Relaxed structures from a DFT study of a single Cu adatom on Ti(0001) under 1.5% of biaxial tension

They can include metastable forms and reference structures, such as a clean host or a free molecule. Learned potentials proposed many of the starting structures, and made any amorphous part.

A clean slab (Ti64, net moment 0.5 μB), relaxed in r2SCAN+rVV10 with the first 32 atoms held:
64
Lattice="11.8877 0 0 5.9438 10.295 0 0 0 22.4" pbc="T T F"
Ti 0 0 2
Ti 2.972 0 2
Ti 5.944 0 2
Ti 8.916 0 2
Ti 1.486 2.574 2
Ti 4.458 2.574 2
Ti 7.43 2.574 2
Ti 10.402 2.574 2
Ti 2.972 5.147 2
Ti 5.944 5.147 2
Ti 8.916 5.147 2
Ti 11.888 5.147 2
Ti 4.458 7.721 2
Ti 7.43 7.721 2
Ti 10.402 7.721 2
Ti 13.374 7.721 2
Ti 2.972 1.716 4.313
Ti 5.944 1.716 4.313
Ti 8.916 1.716 4.313
Ti 11.888 1.716 4.313
Ti 4.458 4.29 4.313
Ti 7.43 4.29 4.313
Ti 10.402 4.29 4.313
Ti 13.374 4.29 4.313
Ti 5.944 6.863 4.313
Ti 8.916 6.863 4.313
Ti 11.888 6.863 4.313
Ti 14.86 6.863 4.313
Ti 7.43 9.437 4.313
Ti 10.402 9.437 4.313
Ti 13.374 9.437 4.313
Ti 16.346 9.437 4.313
Ti 0 0 6.764
Ti 2.972 0 6.764
Ti 5.944 0 6.764
Ti 8.916 0 6.764
Ti 1.486 2.574 6.764
Ti 4.458 2.574 6.764
Ti 7.43 2.574 6.764
Ti 10.402 2.574 6.764
Ti 2.972 5.147 6.764
Ti 5.944 5.147 6.764
Ti 8.916 5.147 6.764
Ti 11.888 5.147 6.764
Ti 4.458 7.721 6.764
Ti 7.43 7.721 6.764
Ti 10.402 7.721 6.764
Ti 13.374 7.721 6.764
Ti 2.972 1.716 8.946
Ti 5.944 1.716 8.946
Ti 8.916 1.716 8.946
Ti 11.888 1.716 8.946
Ti 4.458 4.29 8.946
Ti 7.43 4.29 8.946
Ti 10.402 4.29 8.946
Ti 13.374 4.29 8.946
Ti 5.944 6.863 8.946
Ti 8.916 6.863 8.946
Ti 11.888 6.863 8.946
Ti 14.86 6.863 8.946
Ti 7.43 9.437 8.946
Ti 10.402 9.437 8.946
Ti 13.374 9.437 8.946
Ti 16.346 9.437 8.946

A clean slab (Ti64, net moment 9.6 μB), relaxed in PBEsol with the first 32 atoms held:
64
Lattice="11.7784 0 0 5.8892 10.2004 0 0 0 22.1941" pbc="T T F"
Ti 0 0 1.982
Ti 2.945 0 1.982
Ti 5.889 0 1.982
Ti 8.834 0 1.982
Ti 1.472 2.55 1.982
Ti 4.417 2.55 1.982
Ti 7.362 2.55 1.982
Ti 10.306 2.55 1.982
Ti 2.945 5.1 1.982
Ti 5.889 5.1 1.982
Ti 8.834 5.1 1.982
Ti 11.778 5.1 1.982
Ti 4.417 7.65 1.982
Ti 7.361 7.65 1.982
Ti 10.306 7.65 1.982
Ti 13.251 7.65 1.982
Ti 2.945 1.7 4.273
Ti 5.889 1.7 4.273
Ti 8.834 1.7 4.273
Ti 11.778 1.7 4.273
Ti 4.417 4.25 4.273
Ti 7.362 4.25 4.273
Ti 10.306 4.25 4.273
Ti 13.251 4.25 4.273
Ti 5.889 6.8 4.273
Ti 8.834 6.8 4.273
Ti 11.778 6.8 4.273
Ti 14.723 6.8 4.273
Ti 7.361 9.35 4.273
Ti 10.306 9.35 4.273
Ti 13.251 9.35 4.273
Ti 16.195 9.35 4.273
Ti 0 0 6.628
Ti 2.945 0 6.628
Ti 5.889 0 6.628
Ti 8.834 0 6.628
Ti 1.472 2.55 6.628
Ti 4.417 2.55 6.628
Ti 7.362 2.55 6.628
Ti 10.306 2.55 6.628
Ti 2.945 5.1 6.628
Ti 5.889 5.1 6.628
Ti 8.834 5.1 6.628
Ti 11.778 5.1 6.628
Ti 4.417 7.65 6.628
Ti 7.361 7.65 6.628
Ti 10.306 7.65 6.628
Ti 13.251 7.65 6.628
Ti 2.945 1.7 8.742
Ti 5.889 1.7 8.742
Ti 8.834 1.7 8.742
Ti 11.778 1.7 8.742
Ti 4.417 4.25 8.742
Ti 7.362 4.25 8.742
Ti 10.306 4.25 8.742
Ti 13.251 4.25 8.742
Ti 5.889 6.8 8.742
Ti 8.834 6.8 8.742
Ti 11.778 6.8 8.742
Ti 14.723 6.8 8.742
Ti 7.361 9.35 8.742
Ti 10.306 9.35 8.742
Ti 13.251 9.35 8.742
Ti 16.195 9.35 8.742

A clean slab (Ti64, net moment 18.3 μB), relaxed in PBEsol with the first 32 atoms held:
64
Lattice="11.7784 0 0 5.8892 10.2004 0 0 0 22.1941" pbc="T T F"
Ti 0 0 1.982
Ti 2.945 0 1.982
Ti 5.889 0 1.982
Ti 8.834 0 1.982
Ti 1.472 2.55 1.982
Ti 4.417 2.55 1.982
Ti 7.362 2.55 1.982
Ti 10.306 2.55 1.982
Ti 2.945 5.1 1.982
Ti 5.889 5.1 1.982
Ti 8.834 5.1 1.982
Ti 11.778 5.1 1.982
Ti 4.417 7.65 1.982
Ti 7.361 7.65 1.982
Ti 10.306 7.65 1.982
Ti 13.251 7.65 1.982
Ti 2.945 1.7 4.273
Ti 5.889 1.7 4.273
Ti 8.834 1.7 4.273
Ti 11.778 1.7 4.273
Ti 4.417 4.25 4.273
Ti 7.362 4.25 4.273
Ti 10.306 4.25 4.273
Ti 13.251 4.25 4.273
Ti 5.889 6.8 4.273
Ti 8.834 6.8 4.273
Ti 11.778 6.8 4.273
Ti 14.723 6.8 4.273
Ti 7.361 9.35 4.273
Ti 10.306 9.35 4.273
Ti 13.251 9.35 4.273
Ti 16.195 9.35 4.273
Ti 0 0 6.63
Ti 2.945 0 6.63
Ti 5.889 0 6.63
Ti 8.834 0 6.63
Ti 1.472 2.55 6.63
Ti 4.417 2.55 6.63
Ti 7.362 2.55 6.63
Ti 10.306 2.55 6.63
Ti 2.945 5.1 6.63
Ti 5.889 5.1 6.63
Ti 8.834 5.1 6.63
Ti 11.778 5.1 6.63
Ti 4.417 7.65 6.63
Ti 7.361 7.65 6.63
Ti 10.306 7.65 6.63
Ti 13.251 7.65 6.63
Ti 2.945 1.7 8.745
Ti 5.889 1.7 8.745
Ti 8.834 1.7 8.745
Ti 11.778 1.7 8.745
Ti 4.417 4.25 8.745
Ti 7.362 4.25 8.745
Ti 10.306 4.25 8.745
Ti 13.251 4.25 8.745
Ti 5.889 6.8 8.745
Ti 8.834 6.8 8.745
Ti 11.778 6.8 8.745
Ti 14.723 6.8 8.745
Ti 7.361 9.35 8.745
Ti 10.306 9.35 8.745
Ti 13.251 9.35 8.745
Ti 16.195 9.35 8.745

A clean slab (Ti64, net moment 2.6 μB), relaxed in RPBE with the first 32 atoms held:
64
Lattice="12.0457 0 0 6.0228 10.4319 0 0 0 22.6977" pbc="T T F"
Ti 0 0 2.027
Ti 3.011 0 2.027
Ti 6.023 0 2.027
Ti 9.034 0 2.027
Ti 1.506 2.608 2.027
Ti 4.517 2.608 2.027
Ti 7.528 2.608 2.027
Ti 10.54 2.608 2.027
Ti 3.011 5.216 2.027
Ti 6.023 5.216 2.027
Ti 9.034 5.216 2.027
Ti 12.046 5.216 2.027
Ti 4.517 7.824 2.027
Ti 7.529 7.824 2.027
Ti 10.54 7.824 2.027
Ti 13.551 7.824 2.027
Ti 3.011 1.739 4.37
Ti 6.023 1.739 4.37
Ti 9.034 1.739 4.37
Ti 12.046 1.739 4.37
Ti 4.517 4.347 4.37
Ti 7.528 4.347 4.37
Ti 10.54 4.347 4.37
Ti 13.551 4.347 4.37
Ti 6.023 6.955 4.37
Ti 9.034 6.955 4.37
Ti 12.046 6.955 4.37
Ti 15.057 6.955 4.37
Ti 7.528 9.562 4.37
Ti 10.54 9.562 4.37
Ti 13.551 9.562 4.37
Ti 16.563 9.562 4.37
Ti 0 0 6.792
Ti 3.011 0 6.792
Ti 6.023 0 6.792
Ti 9.034 0 6.792
Ti 1.506 2.608 6.792
Ti 4.517 2.608 6.792
Ti 7.528 2.608 6.792
Ti 10.54 2.608 6.792
Ti 3.011 5.216 6.792
Ti 6.023 5.216 6.792
Ti 9.034 5.216 6.792
Ti 12.046 5.216 6.792
Ti 4.517 7.824 6.792
Ti 7.529 7.824 6.792
Ti 10.54 7.824 6.792
Ti 13.551 7.824 6.792
Ti 3.011 1.739 8.975
Ti 6.023 1.739 8.975
Ti 9.034 1.739 8.975
Ti 12.046 1.739 8.975
Ti 4.517 4.347 8.975
Ti 7.528 4.347 8.975
Ti 10.54 4.347 8.975
Ti 13.551 4.347 8.975
Ti 6.023 6.955 8.975
Ti 9.034 6.955 8.975
Ti 12.046 6.955 8.975
Ti 15.057 6.955 8.975
Ti 7.528 9.562 8.975
Ti 10.54 9.562 8.975
Ti 13.551 9.562 8.975
Ti 16.563 9.562 8.975
